Relaxed structures: Hg0.1875Mg0.8125S/MgS0.375Se0.625 on Zn0.625Cd0.375Se(001)

Each layer is strained to the substrate's lattice, and an alloy is one quasirandom cell.

A superlattice of the two layers (Hg4Mg44S35Se13), relaxed in r2SCAN:
96
Lattice="8.235 0 0 0 8.235 0 0 0 33.9802" pbc="T T T"
Mg 4.099 0.005 0.565
Mg 4.1 4.115 0.585
Hg 0.013 0.027 0.651
Mg 0.015 4.056 0.694
S 6.065 0.007 2.038
S 2.093 4.107 2.013
S 6.142 4.107 1.978
S 2.168 0.007 2.072
Mg 2.109 2.069 3.396
Mg 6.124 2.069 3.375
Mg 2.101 6.163 3.378
Mg 6.132 6.163 3.357
S 8.229 2.06 4.636
S 8.229 6.174 4.63
S 4.123 2.064 4.808
S 4.122 6.17 4.789
Mg 4.118 4.122 6.155
Hg 8.233 4.119 6.188
Mg 4.118 8.23 6.154
Hg 8.234 8.233 6.179
S 2.144 4.119 7.61
S 6.09 4.119 7.61
S 2.139 8.234 7.62
S 6.096 8.234 7.62
Mg 2.082 2.063 8.961
Mg 6.153 2.063 8.955
Mg 2.082 6.172 8.962
Mg 6.154 6.173 8.956
S 8.231 2.139 10.26
S 8.231 6.097 10.258
S 4.122 2.061 10.355
S 4.122 6.173 10.355
Mg 4.129 -0.001 11.697
Mg 4.128 4.118 11.717
Mg 8.225 4.12 11.719
Hg 8.224 8.234 11.712
S 2.056 4.12 13.059
S 6.179 4.12 13.098
S 2.137 8.232 13.131
S 6.098 8.232 13.17
Mg 2.053 2.076 14.429
Mg 2.061 6.158 14.442
Mg 6.183 2.076 14.484
Mg 6.175 6.158 14.498
S 0.026 2.063 15.818
S 4.091 2.071 15.809
S 0.026 6.172 15.824
S 4.09 6.164 15.835
Mg 0.069 0.001 17.183
Mg 4.051 0.014 17.159
Mg 0.069 4.117 17.193
Mg 4.051 4.104 17.183
S 2.068 0.013 18.618
Se 6.169 0.014 18.603
S 2.064 4.105 18.631
Se 6.173 4.104 18.614
Mg 2.06 2.056 20.03
Mg 2.115 6.179 19.978
Mg 6.178 2.056 20.137
Mg 6.123 6.18 20.088
S 0.027 2.058 21.456
S 4.093 2.058 21.451
Se 0.029 6.178 21.482
S 4.091 6.177 21.459
Mg 4.108 0.004 22.829
Mg 4.108 4.114 22.829
Mg 0.007 0.075 22.91
Mg 0.008 4.043 22.909
Se 2.084 0.025 24.389
Se 6.151 0.025 24.388
Se 2.084 4.095 24.391
Se 6.151 4.094 24.389
Mg 2.126 2.058 25.937
Mg 2.06 6.179 25.867
Mg 6.175 6.179 25.888
Mg 6.106 2.058 25.961
Se 0.016 2.058 27.395
S 4.099 2.055 27.395
Se 0.016 6.181 27.403
Se 4.103 6.184 27.402
Mg 4.055 4.049 28.834
Mg 0.066 0.006 28.929
Mg 4.056 0.073 28.854
Mg 0.065 4.115 28.92
S 2.086 0.029 30.337
Se 6.154 0.03 30.334
S 2.093 4.094 30.316
Se 6.146 4.093 30.311
Mg 2.155 6.172 31.662
Mg 2.073 2.07 31.754
Mg 6.086 6.172 31.785
Mg 6.167 2.07 31.873
S 0.032 2.143 33.143
Se 0.034 6.083 33.112
S 4.088 2.064 33.19
S 4.085 6.174 33.189
